Relaxed surfaces of Ir4Mn3Ge (P-6m2)

Miller indices refer to the conventional cell with roughly a = 5.4 Å, c = 4.3 Å. A slab's termination, or an adsorbate's site, needn't be the most stable one. Unless it was free, the lattice is the bulk crystal's, which may come from another functional.

A (10-10) slab (4 Ge, 16 Ir and 12 Mn atoms, net moment 0.3 μB), relaxed in r2SCAN with the first 16 atoms held:
32
Lattice="4.3635 0 0 0 5.4478 0 0 0 31.6382" pbc="T T F"
Mn 0 0 11.889
Ir 0 2.724 11.887
Ir 2.182 1.373 12.633
Ir 2.182 4.075 12.633
Mn 0 1.347 14.196
Mn 0 4.101 14.196
Ir 2.182 0 14.994
Ge 2.182 2.724 15.024
Ir 0 0 16.614
Mn 0 2.724 16.616
Ir 2.182 1.351 17.36
Ir 2.182 4.097 17.36
Mn 0 1.377 18.923
Mn 0 4.071 18.923
Ir 2.182 2.724 19.721
Ge 2.182 0 19.751
Mn 0 2.724 7.085
Ir 0 0 7.381
Ir 2.182 1.35 7.881
Ir 2.182 4.098 7.881
Mn 0 1.378 9.525
Mn 0 4.07 9.525
Ir 2.182 2.724 10.224
Ge 2.182 0 10.352
Mn 0 0 21.346
Ir 0 2.724 21.319
Ir 2.182 1.371 22.075
Ir 2.182 4.077 22.075
Mn 0 1.363 23.69
Mn 0 4.085 23.69
Ir 2.182 0 24.366
Ge 2.182 2.724 24.353

A (0001) slab (6 Ge, 24 Ir and 18 Mn atoms), relaxed in r2SCAN with the first 16 atoms held:
48
Lattice="5.4478 0 0 0 9.4541 0 0 0 25.2288" pbc="T T F"
Ir 0 0.031 11.524
Mn 2.724 0.033 11.524
Mn 1.377 2.34 11.524
Mn 4.071 2.34 11.524
Mn 0 4.76 11.524
Ir 2.724 4.758 11.524
Mn 1.347 7.067 11.524
Mn 4.101 7.067 11.524
Ir 1.351 0.777 13.705
Ir 4.097 0.777 13.705
Ir 2.724 3.138 13.705
Ge 0 3.168 13.705
Ir 1.373 5.504 13.705
Ir 4.075 5.504 13.705
Ir 0 7.865 13.705
Ge 2.724 7.895 13.705
Mn 1.376 2.356 7.132
Mn 4.072 2.356 7.132
Mn 1.348 7.083 7.132
Mn 4.1 7.083 7.132
Ir 0 0.013 7.161
Mn 2.724 0.072 7.15
Ir 2.724 4.74 7.161
Mn 0 4.799 7.15
Ir 1.354 0.781 9.339
Ir 4.094 0.781 9.339
Ir 2.724 3.156 9.347
Ir 1.37 5.508 9.339
Ir 4.078 5.508 9.339
Ir 0 7.883 9.347
Ge 0 3.158 9.361
Ge 2.724 7.885 9.361
Ir 0 0.024 15.902
Mn 2.724 0.06 15.894
Mn 1.361 2.366 15.893
Mn 4.086 2.366 15.893
Mn 0 4.787 15.894
Ir 2.724 4.751 15.902
Mn 1.363 7.093 15.893
Mn 4.085 7.093 15.893
Ir 1.35 0.805 17.985
Ir 4.098 0.805 17.985
Ir 2.724 3.1 17.959
Ir 1.374 5.532 17.985
Ir 4.074 5.532 17.985
Ir 0 7.827 17.959
Ge 0 3.255 18.166
Ge 2.724 7.982 18.166

A (20-21) slab (10 Ge, 40 Ir and 30 Mn atoms), relaxed in r2SCAN with the first 16 atoms held:
80
Lattice="10.2879 0 0 -2.8848 10.5232 0 0 0 22.9989" pbc="T T F"
Mn 1.355 1.777 11.335
Mn 6.483 1.789 11.312
Mn 0.626 4.464 11.348
Ir 5.77 4.463 11.347
Mn -0.087 7.039 11.335
Mn 5.04 7.05 11.312
Mn -0.817 9.726 11.348
Ir 4.327 9.724 11.347
Ir 3.919 2.5 11.674
Ge 9.063 2.527 11.687
Ir 3.203 5.129 11.683
Ir 8.336 5.137 11.667
Ir 2.476 7.762 11.674
Ge 7.62 7.789 11.687
Ir 1.761 10.39 11.683
Ir 6.894 10.398 11.667
Mn 3.683 3.852 6.984
Mn 2.24 9.114 6.984
Mn 9.541 1.337 7.208
Mn 8.79 3.863 7.19
Mn 8.098 6.598 7.208
Mn 7.348 9.124 7.19
Ir 4.356 1.196 7.307
Ir 2.914 6.457 7.307
Ir 6.859 1.922 7.533
Ge 6.277 4.638 7.536
Ir 5.417 7.184 7.533
Ge 4.835 9.899 7.536
Ir 1.846 1.972 7.605
Ir 1.081 4.506 7.598
Ir 0.404 7.233 7.605
Ir -0.361 9.768 7.598
Ir 0.624 0.213 9.236
Mn 5.044 2.816 9.238
Ir -0.818 5.475 9.236
Mn 3.602 8.077 9.238
Mn 5.784 0.22 9.256
Mn -0.104 2.815 9.277
Mn 4.341 5.481 9.256
Mn -1.547 8.077 9.277
Ir 3.177 0.865 9.596
Ir 8.34 0.891 9.59
Ir 7.619 3.519 9.597
Ge 2.49 3.553 9.636
Ir 1.735 6.127 9.596
Ir 6.898 6.153 9.59
Ge 1.047 8.815 9.636
Ir 6.177 8.78 9.597
Mn 2.81 0.709 13.395
Mn 8.003 0.727 13.423
Ir 2.068 3.403 13.442
Mn 7.214 3.42 13.412
Mn 1.368 5.97 13.395
Mn 6.56 5.988 13.423
Ir 0.625 8.665 13.442
Mn 5.771 8.681 13.412
Ge 5.319 1.484 13.702
Ir -0.517 3.964 13.653
Ge 3.877 6.746 13.702
Ir -1.959 9.226 13.653
Ir 4.633 4.146 13.76
Ir 3.19 9.407 13.76
Ir 0.345 1.346 13.919
Ir -1.097 6.608 13.919
Ir 8.582 2.202 15.435
Ir 7.139 7.464 15.435
Mn 3.441 2.533 15.572
Mn 2.868 5.094 15.595
Mn 1.998 7.794 15.572
Mn 1.425 10.356 15.595
Ir 6.106 2.884 15.65
Mn 8.123 4.783 15.742
Ir 4.664 8.146 15.65
Mn 6.681 10.044 15.742
Ir 7.017 0.216 15.765
Ir 0.796 3.27 15.768
Ir 5.574 5.478 15.765
Ir -0.647 8.532 15.768
Ge 1.748 0.533 15.908
Ge 0.305 5.795 15.908

A (11-20) slab (4 Ge, 16 Ir and 12 Mn atoms), relaxed in r2SCAN with the first 12 atoms held:
32
Lattice="4.3635 0 0 0 9.4541 0 0 0 25.237" pbc="T T F"
Ir 2.182 1.589 11.257
Mn 0 4.694 11.257
Ge 2.182 6.286 11.257
Ir 0 9.423 11.257
Mn 0 2.387 12.603
Ir 2.182 3.95 12.629
Mn 0 7.114 12.634
Ir 2.182 8.677 12.608
Ge 2.182 1.559 13.98
Ir 0 4.696 13.98
Ir 2.182 6.316 13.98
Mn 0 9.421 13.98
Mn 0 7.086 7.072
Ir 2.182 8.669 7.363
Mn 0 0.039 8.484
Ir 2.182 6.322 8.53
Ge 2.182 1.559 8.615
Ir 0 4.927 8.737
Mn 0 2.44 9.809
Ir 2.182 3.93 9.76
Mn 0 7.16 9.93
Ir 2.182 8.638 9.937
Mn 0 2.433 15.307
Ir 2.182 3.91 15.3
Mn 0 7.168 15.428
Ir 2.182 8.657 15.477
Ir 0 0.201 16.5
Ge 2.182 6.286 16.622
Ir 2.182 1.595 16.707
Mn 0 4.767 16.753
Ir 2.182 3.943 17.874
Mn 0 2.36 18.165
